Relaxed crystal structures

Mn(BF4)F (Cmc21), relaxed in r2SCAN+U+rVV10:
{"group": "Cmc2_1", "cell": {"a": 6.587, "b": 12.253, "c": 4.663}, "sites": [["Mn", "4a", 0, 0.1053, 0], ["B", "4a", 0, 0.3221, 0.5166], ["F", "4a", 0, 0.9433, 0.071], ["F", "4a", 0, 0.246, 0.2953], ["F", "4a", 0, 0.2688, 0.7791], ["F", "8b", 0.1723, 0.3891, 0.4959]]}

MnH2F4 (Fdd2), relaxed in r2SCAN+U+rVV10:
{"group": "Fdd2", "cell": {"a": 10.131, "b": 10.608, "c": 5.246}, "sites": [["Mn", "8a", 0, 0, 0], ["F", "16b", 0.1234, 0.0893, 0.2717], ["F", "16b", 0.1245, 0.0743, 0.7145], ["H", "16b", 0.1184, 0.0748, 0.5209]]}

MnHfF6 (Fm-3m), relaxed in r2SCAN+U+rVV10:
{"group": "Fm-3m", "cell": {"a": 8.202}, "sites": [["Mn", "4a", 0, 0, 0], ["Hf", "4b", 0.5, 0.5, 0.5], ["F", "24e", 0.2564, 0, 0]]}

Mn(BF4)F (P4/n), relaxed in r2SCAN+U+rVV10:
{"group": "P4/n", "origin": 2, "cell": {"a": 6.467, "c": 3.97}, "sites": [["Mn", "2c", 0.25, 0.25, 0.2122], ["B", "2a", 0.25, 0.75, 0], ["F", "2c", 0.25, 0.25, 0.7105], ["F", "8g", 0.0848, 0.6853, 0.7972]]}

MnH2F3(HF2) (C2), relaxed in r2SCAN+U+rVV10:
{"group": "C2", "cell": {"a": 9.287, "b": 3.997, "c": 5.766, "beta": 108.73}, "sites": [["Mn", "2a", 0, 0, 0], ["F", "2a", 0, 0.5014, 0], ["F", "4c", 0.087, 0.053, 0.6905], ["F", "4c", 0.2761, 0.4809, 0.7223], ["H", "4c", 0.2027, 0.3006, 0.7079], ["H", "2b", 0, 0.0476, 0.5]]}

Mn(BF4)F (I-4), relaxed in r2SCAN+U+rVV10:
{"group": "I-4", "cell": {"a": 6.42, "c": 3.97}, "sites": [["Mn", "2a", 0, 0, 0], ["F", "2b", 0, 0, 0.5], ["B", "2c", 0, 0.5, 0.25], ["F", "8g", 0.0701, 0.3359, 0.0464]]}

Mn2(BF4)F3 (C2), relaxed in r2SCAN+U+rVV10:
{"group": "C2", "cell": {"a": 9.178, "b": 4.089, "c": 6.731, "beta": 100.51}, "sites": [["Mn", "4c", 0.2018, 0, 0.1644], ["B", "2b", 0, 0.2834, 0.5], ["F", "2a", 0, 0.9907, 0], ["F", "4c", 0.2279, 0.5001, 0.1304], ["F", "4c", 0.1115, 0.0865, 0.4437], ["F", "4c", 0.4353, 0.9805, 0.3376]]}

MnH2F4 (Fddd), relaxed in r2SCAN+U+rVV10:
{"group": "Fddd", "origin": 1, "cell": {"a": 5.422, "b": 9.553, "c": 9.89}, "sites": [["Mn", "8a", 0, 0, 0], ["F", "32h", 0.3372, 0.0748, 0.116], ["H", "16g", 0, 0, 0.6193]]}

MnH2F4 (I4/mcm), relaxed in r2SCAN+U+rVV10:
{"group": "I4/mcm", "cell": {"a": 5.242, "c": 9.254}, "sites": [["Mn", "4a", 0, 0, 0.25], ["F", "16l", 0.19, 0.69, 0.1225], ["H", "8h", 0.187, 0.687, 0]]}
